Relaxed structures: HfNI on ZrNCl

In the stack, the two sheets are strained by up to about 3% to share a cell.

The stack (Cl14Hf14I14N28Zr14), relaxed in r2SCAN+rVV10:
84
Lattice="9.6478 0 0 4.8239 8.3552 0 0 0 30.6997" pbc="T T F"
Cl 2.068 0.399 7.032
Cl 8.268 1.592 7.032
Cl 4.824 2.785 7.033
Cl 11.028 3.979 7.032
Cl 7.579 5.171 7.032
Cl 4.135 6.364 7.032
Cl 10.336 7.561 7.032
Zr 9.647 0.002 8.819
Zr 6.201 1.195 8.82
Zr 2.758 2.387 8.82
Zr 8.96 3.581 8.82
Zr 5.512 4.773 8.82
Zr 11.714 5.969 8.82
Zr 8.269 7.161 8.82
N 4.134 0.795 9.264
N 10.337 1.989 9.264
N 6.892 3.183 9.264
N 3.445 4.377 9.264
N 9.648 5.57 9.265
N 6.202 6.764 9.264
N 12.404 7.958 9.264
N 9.647 0 10.968
N 6.201 1.193 10.969
N 2.757 2.389 10.97
N 8.958 3.581 10.971
N 5.514 4.773 10.969
N 11.715 5.967 10.971
N 8.271 7.163 10.97
Zr 4.135 0.797 11.412
Zr 10.336 1.989 11.412
Zr 6.89 3.182 11.413
Zr 3.446 4.376 11.413
Zr 9.648 5.57 11.415
Zr 6.202 6.764 11.41
Zr 12.404 7.957 11.412
Cl 2.062 0.405 13.188
Cl 8.263 1.586 13.199
Cl 4.826 2.786 13.207
Cl 11.024 3.978 13.206
Cl 7.586 5.177 13.198
Cl 4.14 6.36 13.188
Cl 10.337 7.56 13.205
I 5.824 0.968 16.746
I 3.067 3.353 16.747
I 9.956 5.739 16.746
I 9.275 2.162 16.756
I 6.506 4.543 16.754
I 13.4 6.94 16.767
I 7.204 8.12 16.767
Hf 7.891 0.568 18.96
Hf 1.689 1.762 18.961
Hf 5.134 2.955 18.959
Hf 8.58 4.148 18.96
Hf 12.025 5.343 18.96
Hf 5.823 6.536 18.962
Hf 9.269 7.729 18.96
N 0.311 0.171 19.372
N 3.757 1.364 19.369
N 7.202 2.557 19.369
N 10.648 3.752 19.371
N 4.444 4.944 19.37
N 7.892 6.136 19.371
N 11.334 7.332 19.37
N 7.89 0.568 21.11
N 1.688 1.761 21.11
N 5.134 2.955 21.11
N 8.58 4.148 21.11
N 12.025 5.343 21.11
N 5.823 6.535 21.11
N 9.268 7.729 21.11
Hf 0.31 0.17 21.52
Hf 3.756 1.364 21.52
Hf 7.201 2.557 21.52
Hf 10.647 3.751 21.52
Hf 4.444 4.944 21.52
Hf 7.891 6.138 21.52
Hf 11.336 7.332 21.52
I 5.823 0.966 23.726
I 9.269 2.159 23.726
I 3.066 3.353 23.726
I 6.512 4.547 23.726
I 9.958 5.74 23.726
I 13.404 6.933 23.726
I 7.201 8.127 23.726
